Relaxed structures from a DFT study of an adlayer of CH3 on Ni-terminated δ-Ni2Si(100) (axes b < a < c)

They can include metastable forms and reference structures, such as a clean host or a free molecule. Learned potentials proposed many of the starting structures, and made any amorphous part.

A slab (CH3Ni48Si24), relaxed in rev-vdW-DF2 with the first 32 atoms held:
76
Lattice="10.2355 0 0 -0.551 10.2207 0 0 0 22.5" pbc="T T F"
Ni 0.311 1.679 6
Ni 7.85 4.234 6
Ni 5.154 6.789 6
Ni 2.457 9.344 6
Ni 4.737 0.949 6.646
Ni 2.041 3.504 6.646
Ni 9.58 6.059 6.646
Ni 6.883 8.614 6.646
Si 9.008 0.055 6.872
Si 6.311 2.61 6.872
Si 3.615 5.165 6.872
Si 0.918 7.72 6.872
Si 2.542 1.332 7.232
Si -0.155 3.887 7.232
Si 7.384 6.443 7.232
Si 4.687 8.998 7.232
Ni 8.507 2.226 7.459
Ni 5.81 4.782 7.459
Ni 3.114 7.337 7.459
Ni 0.417 9.892 7.459
Ni 6.777 0.401 8.104
Ni 4.081 2.956 8.104
Ni 1.384 5.511 8.104
Ni 8.923 8.067 8.104
Ni 0.762 2.154 8.508
Ni 8.3 4.709 8.508
Ni 5.604 7.264 8.508
Ni 2.907 9.819 8.508
Ni 9.268 0.329 9.154
Ni 6.571 2.884 9.154
Ni 3.874 5.439 9.154
Ni 1.178 7.994 9.154
Si 4.995 1.218 9.326
Si 2.298 3.78 9.345
Si 9.842 6.331 9.345
Si 7.138 8.886 9.326
Si 8.73 2.461 9.792
Si 6.03 5.028 9.793
Si 3.338 7.573 9.779
Si 0.651 10.124 9.793
Ni 2.772 1.582 9.912
Ni 0.072 4.127 9.924
Ni 7.622 6.686 9.912
Ni 4.924 9.247 9.95
Ni 4.494 3.395 10.534
Ni 1.783 5.933 10.525
Ni 9.339 8.503 10.534
Ni 7.192 0.84 10.564
Ni 0.347 1.705 11.045
Ni 7.874 4.271 11.045
Ni 5.201 6.859 11.059
Ni 2.524 9.395 11.059
Ni 4.739 0.933 11.548
Ni 6.867 8.616 11.548
Ni 2.012 3.467 11.574
Ni 9.544 6.029 11.574
Si 2.545 1.302 12.241
Ni 8.481 2.199 12.221
Si 6.248 2.56 12.241
Ni 5.768 4.768 12.213
Si 7.354 6.445 12.241
Ni 3.062 7.282 12.161
Ni 0.405 9.849 12.213
Si 8.41 10.209 12.242
Si -0.178 3.863 12.252
Si 3.532 5.081 12.286
Si 0.839 7.633 12.286
Si 4.652 8.96 12.321
Ni 6.76 0.384 12.935
Ni 4.049 2.913 12.891
Ni 1.334 5.459 12.896
Ni 8.881 8.033 12.891
C 4.983 9.309 14.227
H 5.731 10.1 14.589
H 5.342 8.37 14.668
H 4.025 9.615 14.669

A slab (CH3Ni48Si24), relaxed in rev-vdW-DF2 with the first 32 atoms held:
76
Lattice="10.2355 0 0 -0.551 10.2207 0 0 0 22.5" pbc="T T F"
Ni 0.311 1.679 6
Ni 7.85 4.234 6
Ni 5.154 6.789 6
Ni 2.457 9.344 6
Ni 4.737 0.949 6.646
Ni 2.041 3.504 6.646
Ni 9.58 6.059 6.646
Ni 6.883 8.614 6.646
Si 9.008 0.055 6.872
Si 6.311 2.61 6.872
Si 3.615 5.165 6.872
Si 0.918 7.72 6.872
Si 2.542 1.332 7.232
Si -0.155 3.887 7.232
Si 7.384 6.443 7.232
Si 4.687 8.998 7.232
Ni 8.507 2.226 7.459
Ni 5.81 4.782 7.459
Ni 3.114 7.337 7.459
Ni 0.417 9.892 7.459
Ni 6.777 0.401 8.104
Ni 4.081 2.956 8.104
Ni 1.384 5.511 8.104
Ni 8.923 8.067 8.104
Ni 0.762 2.154 8.508
Ni 8.3 4.709 8.508
Ni 5.604 7.264 8.508
Ni 2.907 9.819 8.508
Ni 9.268 0.329 9.154
Ni 6.571 2.884 9.154
Ni 3.874 5.439 9.154
Ni 1.178 7.994 9.154
Si 4.998 1.224 9.351
Si 2.291 3.78 9.357
Si 9.842 6.324 9.358
Si 7.144 8.89 9.35
Si 8.734 2.466 9.798
Si 6.039 5.016 9.79
Si 3.346 7.582 9.788
Si 0.639 10.133 9.789
Ni 2.775 1.58 9.923
Ni 7.619 6.689 9.923
Ni 4.926 9.25 9.925
Ni 0.074 4.128 9.973
Ni 4.479 3.402 10.535
Ni 1.803 5.954 10.521
Ni 9.346 8.488 10.535
Ni 7.217 0.865 10.563
Ni 0.351 1.743 11.016
Ni 7.912 4.277 11.016
Ni 5.192 6.81 11.042
Ni 2.476 9.383 11.042
Ni 4.686 0.911 11.576
Ni 2.015 3.494 11.601
Ni 9.571 6.032 11.602
Ni 6.848 8.562 11.576
Si 6.22 2.51 12.23
Ni 5.808 4.73 12.202
Ni 3.092 7.314 12.197
Ni 0.365 9.887 12.201
Si 8.362 10.18 12.229
Si 2.499 1.335 12.264
Ni 8.46 2.179 12.276
Si 3.585 5.097 12.301
Si 7.388 6.401 12.264
Si 0.852 7.687 12.3
Si 4.66 8.969 12.254
Si -0.15 3.891 12.378
Ni 6.707 0.328 12.901
Ni 4.049 2.91 12.905
Ni 1.41 5.539 12.868
Ni 8.879 8.033 12.904
H 8.671 2.397 14.137
C 9.448 3.219 14.083
H 0.084 2.817 14.619
H 8.998 4.068 14.617

A slab (CH3Ni48Si24), relaxed in rev-vdW-DF2 with the first 32 atoms held:
76
Lattice="10.2355 0 0 -0.551 10.2207 0 0 0 22.5" pbc="T T F"
Ni 0.311 1.679 6
Ni 7.85 4.234 6
Ni 5.154 6.789 6
Ni 2.457 9.344 6
Ni 4.737 0.949 6.646
Ni 2.041 3.504 6.646
Ni 9.58 6.059 6.646
Ni 6.883 8.614 6.646
Si 9.008 0.055 6.872
Si 6.311 2.61 6.872
Si 3.615 5.165 6.872
Si 0.918 7.72 6.872
Si 2.542 1.332 7.232
Si -0.155 3.887 7.232
Si 7.384 6.443 7.232
Si 4.687 8.998 7.232
Ni 8.507 2.226 7.459
Ni 5.81 4.782 7.459
Ni 3.114 7.337 7.459
Ni 0.417 9.892 7.459
Ni 6.777 0.401 8.104
Ni 4.081 2.956 8.104
Ni 1.384 5.511 8.104
Ni 8.923 8.067 8.104
Ni 0.762 2.154 8.508
Ni 8.3 4.709 8.508
Ni 5.604 7.264 8.508
Ni 2.907 9.819 8.508
Ni 9.268 0.329 9.154
Ni 6.571 2.884 9.154
Ni 3.874 5.439 9.154
Ni 1.178 7.994 9.154
Si 4.99 1.224 9.324
Si 7.144 8.881 9.324
Si 2.294 3.782 9.353
Si 9.844 6.327 9.353
Si 8.747 2.48 9.743
Si 6.045 5.029 9.788
Si 3.344 7.58 9.789
Si 0.651 10.14 9.787
Ni 2.772 1.583 9.934
Ni 0.08 4.135 9.947
Ni 7.622 6.685 9.934
Ni 4.932 9.256 9.911
Ni 4.474 3.42 10.522
Ni 1.809 5.959 10.543
Ni 9.365 8.484 10.522
Ni 7.237 0.886 10.572
Ni 5.199 6.853 11.041
Ni 2.518 9.393 11.041
Ni 0.251 1.712 11.075
Ni 7.887 4.175 11.076
Ni 4.741 0.922 11.557
Ni 2 3.455 11.584
Ni 9.533 6.016 11.584
Ni 6.856 8.616 11.557
Si 6.253 2.567 12.098
Si 8.417 10.215 12.097
Ni 5.769 4.776 12.194
Ni 3.095 7.318 12.219
Ni 0.414 9.851 12.194
Si 2.535 1.305 12.266
Si -0.194 3.846 12.281
Si 3.525 5.088 12.272
Si 7.357 6.435 12.265
Si 0.846 7.627 12.272
Si 4.696 9.007 12.254
Ni 8.457 2.175 12.559
Ni 4.064 2.911 12.869
Ni 1.334 5.458 12.895
Ni 8.878 8.049 12.869
Ni 6.786 0.411 12.987
C 7.88 1.56 14.426
H 7.134 0.761 14.756
H 8.836 1.254 14.872
H 7.516 2.492 14.879

A slab (CH3Ni48Si24), relaxed in rev-vdW-DF2 with the first 32 atoms held:
76
Lattice="10.2355 0 0 -0.551 10.2207 0 0 0 22.5" pbc="T T F"
Ni 0.311 1.679 6
Ni 7.85 4.234 6
Ni 5.154 6.789 6
Ni 2.457 9.344 6
Ni 4.737 0.949 6.646
Ni 2.041 3.504 6.646
Ni 9.58 6.059 6.646
Ni 6.883 8.614 6.646
Si 9.008 0.055 6.872
Si 6.311 2.61 6.872
Si 3.615 5.165 6.872
Si 0.918 7.72 6.872
Si 2.542 1.332 7.232
Si -0.155 3.887 7.232
Si 7.384 6.443 7.232
Si 4.687 8.998 7.232
Ni 8.507 2.226 7.459
Ni 5.81 4.782 7.459
Ni 3.114 7.337 7.459
Ni 0.417 9.892 7.459
Ni 6.777 0.401 8.104
Ni 4.081 2.956 8.104
Ni 1.384 5.511 8.104
Ni 8.923 8.067 8.104
Ni 0.762 2.154 8.508
Ni 8.3 4.709 8.508
Ni 5.604 7.264 8.508
Ni 2.907 9.819 8.508
Ni 9.268 0.329 9.154
Ni 6.571 2.884 9.154
Ni 3.874 5.439 9.154
Ni 1.178 7.994 9.154
Si 4.998 1.22 9.33
Si 2.298 3.779 9.33
Si 9.837 6.336 9.345
Si 7.145 8.886 9.346
Si 8.732 2.462 9.79
Si 6.031 5.014 9.792
Si 3.337 7.574 9.79
Si 0.643 10.13 9.789
Ni 2.776 1.579 9.921
Ni 0.074 4.135 9.917
Ni 7.615 6.686 9.929
Ni 4.923 9.24 9.917
Ni 7.195 0.833 10.535
Ni 1.793 5.952 10.535
Ni 9.342 8.509 10.542
Ni 4.482 3.38 10.56
Ni 7.889 4.272 11.042
Ni 5.19 6.83 11.041
Ni 0.347 1.722 11.052
Ni 2.498 9.383 11.052
Ni 4.715 0.93 11.551
Ni 2.023 3.481 11.551
Ni 9.553 6.034 11.576
Ni 6.86 8.586 11.576
Si 2.524 1.314 12.237
Ni 8.469 2.193 12.216
Si -0.175 3.863 12.241
Ni 5.781 4.752 12.203
Ni 3.083 7.297 12.216
Si 4.665 8.976 12.241
Ni 0.39 9.863 12.218
Si 6.228 2.54 12.256
Si 3.549 5.077 12.256
Si 7.364 6.422 12.263
Si 0.846 7.646 12.282
Si 8.387 10.199 12.283
Ni 6.731 0.361 12.887
Ni 1.346 5.463 12.887
Ni 8.882 8.023 12.904
Ni 4.016 2.887 12.99
C 3.793 2.634 14.913
H 4.061 1.609 15.201
H 2.76 2.857 15.211
H 4.489 3.356 15.363

A slab (C4H12Ni48Si24), relaxed in rev-vdW-DF2 with the first 32 atoms held:
88
Lattice="10.2355 0 0 -0.551 10.2207 0 0 0 22.5" pbc="T T F"
Ni 0.311 1.679 6
Ni 7.85 4.234 6
Ni 5.154 6.789 6
Ni 2.457 9.344 6
Ni 4.737 0.949 6.646
Ni 2.041 3.504 6.646
Ni 9.58 6.059 6.646
Ni 6.883 8.614 6.646
Si 9.008 0.055 6.872
Si 6.311 2.61 6.872
Si 3.615 5.165 6.872
Si 0.918 7.72 6.872
Si 2.542 1.332 7.232
Si -0.155 3.887 7.232
Si 7.384 6.443 7.232
Si 4.687 8.998 7.232
Ni 8.507 2.226 7.459
Ni 5.81 4.782 7.459
Ni 3.114 7.337 7.459
Ni 0.417 9.892 7.459
Ni 6.777 0.401 8.104
Ni 4.081 2.956 8.104
Ni 1.384 5.511 8.104
Ni 8.923 8.067 8.104
Ni 0.762 2.154 8.508
Ni 8.3 4.709 8.508
Ni 5.604 7.264 8.508
Ni 2.907 9.819 8.508
Ni 9.268 0.329 9.154
Ni 6.571 2.884 9.154
Ni 3.874 5.439 9.154
Ni 1.178 7.994 9.154
Si 4.988 1.214 9.306
Si 2.292 3.769 9.306
Si 9.831 6.324 9.306
Si 7.134 8.879 9.306
Si 8.732 2.464 9.786
Si 6.035 5.019 9.786
Si 3.338 7.574 9.786
Si 0.642 10.129 9.786
Ni 2.771 1.574 9.925
Ni 0.075 4.129 9.926
Ni 7.613 6.685 9.925
Ni 4.917 9.24 9.925
Ni 7.174 0.82 10.536
Ni 4.478 3.375 10.536
Ni 1.781 5.93 10.536
Ni 9.32 8.486 10.536
Ni 0.366 1.737 11.076
Ni 7.905 4.292 11.076
Ni 5.208 6.847 11.076
Ni 2.512 9.402 11.076
Ni 4.726 0.937 11.518
Ni 2.029 3.492 11.518
Ni 9.568 6.047 11.518
Ni 6.872 8.602 11.518
Ni 8.463 2.18 12.178
Si 6.25 2.545 12.207
Ni 5.766 4.735 12.178
Si 3.553 5.101 12.207
Ni 3.07 7.29 12.178
Si 0.857 7.656 12.207
Ni 0.373 9.846 12.178
Si 8.396 10.211 12.207
Si 2.508 1.297 12.294
Si -0.189 3.852 12.295
Si 7.35 6.407 12.295
Si 4.654 8.962 12.295
Ni 6.752 0.374 12.895
Ni 4.055 2.929 12.895
Ni 1.358 5.485 12.895
Ni 8.897 8.04 12.895
C 2.866 1.674 14.202
C 0.17 4.229 14.202
C 7.708 6.785 14.202
C 5.012 9.34 14.202
H 3.62 2.47 14.555
H 0.924 5.026 14.555
H 8.462 7.581 14.555
H 5.766 10.136 14.555
H 3.216 0.741 14.66
H 1.916 1.97 14.664
H 0.519 3.296 14.661
H 9.455 4.525 14.663
H 8.058 5.852 14.661
H 6.758 7.08 14.663
H 5.361 8.407 14.661
H 4.062 9.636 14.663

A slab (C4H12Ni48Si24), relaxed in rev-vdW-DF2 with the first 32 atoms held:
88
Lattice="10.2355 0 0 -0.551 10.2207 0 0 0 22.5" pbc="T T F"
Ni 0.311 1.679 6
Ni 7.85 4.234 6
Ni 5.154 6.789 6
Ni 2.457 9.344 6
Ni 4.737 0.949 6.646
Ni 2.041 3.504 6.646
Ni 9.58 6.059 6.646
Ni 6.883 8.614 6.646
Si 9.008 0.055 6.872
Si 6.311 2.61 6.872
Si 3.615 5.165 6.872
Si 0.918 7.72 6.872
Si 2.542 1.332 7.232
Si -0.155 3.887 7.232
Si 7.384 6.443 7.232
Si 4.687 8.998 7.232
Ni 8.507 2.226 7.459
Ni 5.81 4.782 7.459
Ni 3.114 7.337 7.459
Ni 0.417 9.892 7.459
Ni 6.777 0.401 8.104
Ni 4.081 2.956 8.104
Ni 1.384 5.511 8.104
Ni 8.923 8.067 8.104
Ni 0.762 2.154 8.508
Ni 8.3 4.709 8.508
Ni 5.604 7.264 8.508
Ni 2.907 9.819 8.508
Ni 9.268 0.329 9.154
Ni 6.571 2.884 9.154
Ni 3.874 5.439 9.154
Ni 1.178 7.994 9.154
Si 4.992 1.209 9.32
Si 2.297 3.762 9.288
Si 9.824 6.329 9.288
Si 7.13 8.882 9.32
Si 3.357 7.594 9.744
Si 8.737 2.47 9.797
Si 6.038 5.032 9.779
Si 0.655 10.133 9.779
Ni 2.771 1.575 9.945
Ni 0.084 4.14 9.882
Ni 7.614 6.685 9.945
Ni 4.925 9.248 9.954
Ni 4.506 3.355 10.524
Ni 1.824 5.975 10.541
Ni 9.299 8.513 10.524
Ni 7.194 0.842 10.558
Ni 0.367 1.734 11.059
Ni 7.903 4.293 11.059
Ni 5.111 6.856 11.113
Ni 2.526 9.305 11.113
Ni 4.708 0.926 11.539
Ni 2.022 3.506 11.507
Ni 9.582 6.041 11.507
Ni 6.862 8.584 11.539
Si 3.569 5.11 12.04
Si 0.865 7.671 12.039
Ni 8.494 2.213 12.23
Si 6.256 2.539 12.207
Si -0.149 3.893 12.218
Ni 5.78 4.737 12.164
Ni 0.374 9.859 12.164
Si 8.39 10.216 12.207
Si 2.506 1.295 12.307
Si 7.349 6.404 12.306
Si 4.646 8.953 12.33
Ni 3.042 7.261 12.519
Ni 6.752 0.374 12.898
Ni 4.045 2.955 12.871
Ni 1.383 5.51 12.938
Ni 8.923 8.03 12.871
C 2.796 1.765 14.204
C 7.805 6.718 14.204
C 5.046 9.374 14.234
C 2.444 6.629 14.384
H 3.554 2.563 14.54
H 8.561 7.518 14.541
H 1.831 2.118 14.592
H 8.21 5.773 14.589
H 5.805 10.175 14.571
H 3.109 0.853 14.73
H 1.687 5.834 14.712
H 6.878 6.981 14.73
H 5.404 8.446 14.699
H 4.101 9.681 14.701
H 3.392 6.311 14.841
H 2.079 7.559 14.842

A slab (C4H12Ni48Si24), relaxed in rev-vdW-DF2 with the first 32 atoms held:
88
Lattice="10.2355 0 0 -0.551 10.2207 0 0 0 22.5" pbc="T T F"
Ni 0.311 1.679 6
Ni 7.85 4.234 6
Ni 5.154 6.789 6
Ni 2.457 9.344 6
Ni 4.737 0.949 6.646
Ni 2.041 3.504 6.646
Ni 9.58 6.059 6.646
Ni 6.883 8.614 6.646
Si 9.008 0.055 6.872
Si 6.311 2.61 6.872
Si 3.615 5.165 6.872
Si 0.918 7.72 6.872
Si 2.542 1.332 7.232
Si -0.155 3.887 7.232
Si 7.384 6.443 7.232
Si 4.687 8.998 7.232
Ni 8.507 2.226 7.459
Ni 5.81 4.782 7.459
Ni 3.114 7.337 7.459
Ni 0.417 9.892 7.459
Ni 6.777 0.401 8.104
Ni 4.081 2.956 8.104
Ni 1.384 5.511 8.104
Ni 8.923 8.067 8.104
Ni 0.762 2.154 8.508
Ni 8.3 4.709 8.508
Ni 5.604 7.264 8.508
Ni 2.907 9.819 8.508
Ni 9.268 0.329 9.154
Ni 6.571 2.884 9.154
Ni 3.874 5.439 9.154
Ni 1.178 7.994 9.154
Si 4.987 1.219 9.313
Si 2.288 3.773 9.331
Si 9.835 6.321 9.331
Si 7.139 8.878 9.313
Si 8.735 2.467 9.8
Si 6.032 5.023 9.782
Si 3.35 7.586 9.778
Si 0.646 10.127 9.782
Ni 2.77 1.582 9.937
Ni 0.071 4.126 9.945
Ni 7.62 6.684 9.938
Ni 4.931 9.256 9.926
Ni 4.459 3.391 10.541
Ni 1.786 5.936 10.504
Ni 9.336 8.467 10.541
Ni 7.207 0.855 10.575
Ni 0.366 1.744 11.029
Ni 7.911 4.292 11.028
Ni 5.216 6.845 11.072
Ni 2.509 9.41 11.071
Ni 4.713 0.937 11.525
Ni 6.871 8.591 11.526
Ni 2.026 3.495 11.57
Ni 9.569 6.045 11.57
Si 6.245 2.541 12.141
Ni 3.081 7.303 12.149
Si 8.391 10.207 12.14
Ni 5.789 4.735 12.169
Ni 0.37 9.869 12.168
Si 2.497 1.315 12.319
Ni 8.468 2.187 12.261
Si 3.58 5.109 12.255
Si 7.367 6.4 12.321
Si 0.864 7.683 12.254
Si 4.656 8.967 12.293
Si -0.152 3.893 12.352
Ni 1.404 5.534 12.835
Ni 6.738 0.362 12.912
Ni 4.078 2.93 12.913
Ni 8.896 8.064 12.912
H 8.657 2.393 14.1
C 9.435 3.222 14.066
C 2.873 1.698 14.226
C 7.72 6.811 14.227
C 5 9.342 14.208
H 3.676 2.448 14.572
H 0.053 2.819 14.628
H 8.972 4.054 14.613
H 8.438 7.645 14.57
H 5.757 10.127 14.575
H 3.169 0.751 14.696
H 1.944 2.061 14.682
H 8.115 5.902 14.695
H 6.76 7.076 14.687
H 5.332 8.402 14.666
H 4.045 9.644 14.656

A slab (C4H12Ni48Si24), relaxed in rev-vdW-DF2 with the first 32 atoms held:
88
Lattice="10.2355 0 0 -0.551 10.2207 0 0 0 22.5" pbc="T T F"
Ni 0.311 1.679 6
Ni 7.85 4.234 6
Ni 5.154 6.789 6
Ni 2.457 9.344 6
Ni 4.737 0.949 6.646
Ni 2.041 3.504 6.646
Ni 9.58 6.059 6.646
Ni 6.883 8.614 6.646
Si 9.008 0.055 6.872
Si 6.311 2.61 6.872
Si 3.615 5.165 6.872
Si 0.918 7.72 6.872
Si 2.542 1.332 7.232
Si -0.155 3.887 7.232
Si 7.384 6.443 7.232
Si 4.687 8.998 7.232
Ni 8.507 2.226 7.459
Ni 5.81 4.782 7.459
Ni 3.114 7.337 7.459
Ni 0.417 9.892 7.459
Ni 6.777 0.401 8.104
Ni 4.081 2.956 8.104
Ni 1.384 5.511 8.104
Ni 8.923 8.067 8.104
Ni 0.762 2.154 8.508
Ni 8.3 4.709 8.508
Ni 5.604 7.264 8.508
Ni 2.907 9.819 8.508
Ni 9.268 0.329 9.154
Ni 6.571 2.884 9.154
Ni 3.874 5.439 9.154
Ni 1.178 7.994 9.154
Si 4.988 1.215 9.315
Si 2.298 3.768 9.307
Si 9.829 6.33 9.305
Si 7.136 8.879 9.316
Si 8.733 2.465 9.797
Si 6.027 5.022 9.785
Si 3.338 7.573 9.789
Si 0.646 10.122 9.785
Ni 2.768 1.573 9.932
Ni 0.075 4.13 9.896
Ni 7.612 6.681 9.932
Ni 4.922 9.246 9.931
Ni 4.481 3.371 10.534
Ni 1.773 5.922 10.534
Ni 9.316 8.488 10.534
Ni 7.191 0.838 10.554
Ni 0.363 1.71 11.063
Ni 7.878 4.288 11.063
Ni 5.214 6.863 11.072
Ni 2.528 9.408 11.072
Ni 4.732 0.94 11.532
Ni 2.021 3.486 11.513
Ni 9.562 6.038 11.512
Ni 6.875 8.608 11.532
Si 8.96 0 12.209
Ni 8.489 2.208 12.227
Si 6.259 2.558 12.211
Si -0.163 3.88 12.221
Ni 5.742 4.748 12.176
Si 3.516 5.096 12.228
Ni 3.074 7.294 12.165
Si 0.855 7.619 12.224
Ni 0.387 9.823 12.176
Si 2.506 1.292 12.303
Si 7.345 6.405 12.302
Si 4.661 8.969 12.31
Ni 6.763 0.385 12.903
Ni 4.052 2.933 12.888
Ni 8.901 8.037 12.889
Ni 1.335 5.46 12.968
C 2.782 1.738 14.202
C 7.776 6.702 14.201
C 5.022 9.353 14.215
H 3.533 2.537 14.549
H 8.527 7.5 14.549
H 1.814 2.091 14.586
H 8.186 5.756 14.58
H 5.781 10.143 14.567
H 3.089 0.824 14.727
H 6.846 6.953 14.729
H 5.369 8.418 14.674
H 4.073 9.659 14.675
C 1.262 5.382 14.915
H 1.568 4.386 15.264
H 0.241 5.596 15.264
H 1.956 6.142 15.305

A slab (C6H18Ni48Si24), relaxed in rev-vdW-DF2 with the first 32 atoms held:
96
Lattice="10.2355 0 0 -0.551 10.2207 0 0 0 22.5" pbc="T T F"
Ni 0.311 1.679 6
Ni 7.85 4.234 6
Ni 5.154 6.789 6
Ni 2.457 9.344 6
Ni 4.737 0.949 6.646
Ni 2.041 3.504 6.646
Ni 9.58 6.059 6.646
Ni 6.883 8.614 6.646
Si 9.008 0.055 6.872
Si 6.311 2.61 6.872
Si 3.615 5.165 6.872
Si 0.918 7.72 6.872
Si 2.542 1.332 7.232
Si -0.155 3.887 7.232
Si 7.384 6.443 7.232
Si 4.687 8.998 7.232
Ni 8.507 2.226 7.459
Ni 5.81 4.782 7.459
Ni 3.114 7.337 7.459
Ni 0.417 9.892 7.459
Ni 6.777 0.401 8.104
Ni 4.081 2.956 8.104
Ni 1.384 5.511 8.104
Ni 8.923 8.067 8.104
Ni 0.762 2.154 8.508
Ni 8.3 4.709 8.508
Ni 5.604 7.264 8.508
Ni 2.907 9.819 8.508
Ni 9.268 0.329 9.154
Ni 6.571 2.884 9.154
Ni 3.874 5.439 9.154
Ni 1.178 7.994 9.154
Si 4.989 1.215 9.321
Si 2.288 3.765 9.315
Si 9.822 6.315 9.32
Si 7.13 8.876 9.316
Si 8.75 2.475 9.792
Si 6.045 5.038 9.791
Si 3.357 7.612 9.757
Si 0.678 10.151 9.758
Ni 2.789 1.597 9.953
Ni 0.077 4.134 9.957
Ni 7.617 6.688 9.958
Ni 4.938 9.26 9.953
Ni 1.816 5.962 10.512
Ni 9.349 8.523 10.513
Ni 7.194 0.87 10.556
Ni 4.527 3.397 10.555
Ni 0.381 1.677 11.041
Ni 7.924 4.312 10.984
Ni 5.147 6.86 11.04
Ni 2.467 9.355 11.102
Ni 4.703 0.914 11.545
Ni 1.997 3.511 11.56
Ni 9.579 6.058 11.592
Ni 6.892 8.572 11.562
Si 8.964 0.027 11.977
Si 3.588 5.121 11.972
Si 0.899 7.701 11.958
Si 6.242 2.538 12.094
Ni 8.48 2.225 12.236
Ni 5.809 4.756 12.234
Si 2.493 1.325 12.328
Si 4.682 8.95 12.328
Si -0.135 3.947 12.374
Si 7.443 6.467 12.375
Ni 3.093 7.296 12.417
Ni 0.377 9.87 12.418
Ni 6.773 0.372 12.884
Ni 4.05 2.954 12.883
Ni 1.457 5.592 12.922
Ni 9 8.143 12.923
H 8.653 2.4 14.083
C 9.462 3.198 14.059
H 5.959 4.946 14.079
C 6.716 5.795 14.057
C 2.918 1.771 14.236
C 5.086 9.41 14.237
C 2.583 6.657 14.32
C -0.236 9.328 14.321
H 6.361 0.022 14.569
H 3.7 2.551 14.568
H 0.084 2.745 14.576
H 6.215 6.631 14.565
H 10.143 0.034 14.749
H 3.251 0.837 14.708
H 1.982 2.106 14.7
H 9.055 4.027 14.655
H 7.558 5.434 14.662
H 1.809 5.887 14.678
H 3.534 6.31 14.748
H 5.473 8.5 14.713
H 9.282 8.505 14.681
H 4.127 9.686 14.694
H 2.273 7.596 14.8
H 0.721 9.079 14.801

A slab (C6H18Ni48Si24), relaxed in rev-vdW-DF2 with the first 32 atoms held:
96
Lattice="10.2355 0 0 -0.551 10.2207 0 0 0 22.5" pbc="T T F"
Ni 0.311 1.679 6
Ni 7.85 4.234 6
Ni 5.154 6.789 6
Ni 2.457 9.344 6
Ni 4.737 0.949 6.646
Ni 2.041 3.504 6.646
Ni 9.58 6.059 6.646
Ni 6.883 8.614 6.646
Si 9.008 0.055 6.872
Si 6.311 2.61 6.872
Si 3.615 5.165 6.872
Si 0.918 7.72 6.872
Si 2.542 1.332 7.232
Si -0.155 3.887 7.232
Si 7.384 6.443 7.232
Si 4.687 8.998 7.232
Ni 8.507 2.226 7.459
Ni 5.81 4.782 7.459
Ni 3.114 7.337 7.459
Ni 0.417 9.892 7.459
Ni 6.777 0.401 8.104
Ni 4.081 2.956 8.104
Ni 1.384 5.511 8.104
Ni 8.923 8.067 8.104
Ni 0.762 2.154 8.508
Ni 8.3 4.709 8.508
Ni 5.604 7.264 8.508
Ni 2.907 9.819 8.508
Ni 9.268 0.329 9.154
Ni 6.571 2.884 9.154
Ni 3.874 5.439 9.154
Ni 1.178 7.994 9.154
Si 4.994 1.212 9.32
Si 2.287 3.767 9.307
Si 9.817 6.324 9.338
Si 7.136 8.874 9.342
Si 3.356 7.602 9.746
Si 8.743 2.468 9.795
Si 6.043 5.036 9.793
Si 0.667 10.146 9.77
Ni 2.786 1.591 9.947
Ni 0.079 4.14 9.938
Ni 4.94 9.257 9.949
Ni 7.607 6.677 9.992
Ni 1.799 5.982 10.528
Ni 9.319 8.494 10.504
Ni 7.223 0.839 10.573
Ni 4.521 3.396 10.554
Ni 0.375 1.768 11.022
Ni 7.928 4.296 10.987
Ni 5.126 6.86 11.047
Ni 2.539 9.328 11.085
Ni 4.702 0.918 11.539
Ni 2.019 3.523 11.55
Ni 9.583 6.038 11.601
Ni 6.883 8.567 11.582
Si 3.593 5.132 11.979
Si 0.885 7.705 12.041
Si 6.247 2.534 12.075
Ni 0.399 9.903 12.126
Ni 8.478 2.207 12.25
Ni 5.809 4.749 12.223
Si 8.404 10.211 12.159
Si 2.501 1.336 12.323
Si 4.686 8.95 12.338
Si -0.124 3.925 12.365
Si 7.44 6.454 12.406
Ni 3.086 7.297 12.463
Ni 6.747 0.386 12.903
Ni 4.058 2.951 12.887
Ni 1.47 5.574 12.93
Ni 8.998 8.104 12.925
H 8.636 2.457 14.097
C 9.477 3.221 14.066
H 5.934 4.894 14.075
C 6.683 5.746 14.056
C 2.907 1.736 14.228
C 5.092 9.39 14.25
C 2.515 6.667 14.359
H 6.361 0.007 14.586
H 3.699 2.504 14.562
H 0.079 2.738 14.586
H 6.179 6.578 14.567
H 3.233 0.794 14.688
H 1.978 2.077 14.7
H 9.102 4.07 14.655
H 7.525 5.39 14.664
H 1.775 5.863 14.708
H 5.504 8.482 14.708
H 4.136 9.644 14.726
H 3.474 6.367 14.805
H 2.147 7.595 14.818
C 9.003 8.014 14.874
H 9.298 7.008 15.208
H 7.999 8.253 15.259
H 9.725 8.753 15.254
